Relaxed crystal structures

Li2CuF4 (Cmce), relaxed in r2SCAN:
{"group": "Cmce", "cell": {"a": 5.334, "b": 10.688, "c": 5.236}, "sites": [["Li", "8e", 0.25, 0.2221, 0.25], ["Cu", "4a", 0, 0, 0], ["F", "8e", 0.25, 0.0386, 0.25], ["F", "8f", 0, 0.2131, 0.9697]]}

CuAsF5 (P21), relaxed in r2SCAN:
{"group": "P2_1", "cell": {"a": 8.805, "b": 4.391, "c": 5.297, "beta": 101.76}, "sites": [["Cu", "2a", -0.0002, 0, 0.7438], ["As", "2a", 0.3558, 0.9936, 0.1964], ["F", "2a", 0.0829, 0.1971, 0.0655], ["F", "2a", 0.0847, 0.3025, 0.5665], ["F", "2a", 0.2754, 0.8067, 0.9104], ["F", "2a", 0.2601, 0.7578, 0.378], ["F", "2a", 0.5188, 0.7512, 0.2488]]}

CuSbF5 (P21), relaxed in r2SCAN:
{"group": "P2_1", "cell": {"a": 8.957, "b": 4.663, "c": 5.283, "beta": 92.55}, "sites": [["Cu", "2a", 0.003, 0, 0.7409], ["Sb", "2a", 0.3304, 0.0576, 0.15], ["F", "2a", 0.075, 0.2184, 0.0337], ["F", "2a", 0.0804, 0.2761, 0.5251], ["F", "2a", 0.2741, 0.9015, 0.8218], ["F", "2a", 0.2196, 0.7353, 0.2844], ["F", "2a", 0.5022, 0.7882, 0.1586]]}

CuBF5 (P21), relaxed in r2SCAN:
{"group": "P2_1", "cell": {"a": 8.459, "b": 4.452, "c": 5.243, "beta": 100.03}, "sites": [["Cu", "2a", 0.0011, 0, 0.7437], ["B", "2a", 0.3122, 0.5399, -0.0073], ["F", "2a", 0.0809, 0.3148, -0.0231], ["F", "2a", 0.083, 0.1866, 0.4758], ["F", "2a", 0.2612, 0.7064, 0.7848], ["F", "2a", 0.301, 0.6499, 0.2232], ["F", "2a", 0.605, 0.7939, 0.0285]]}
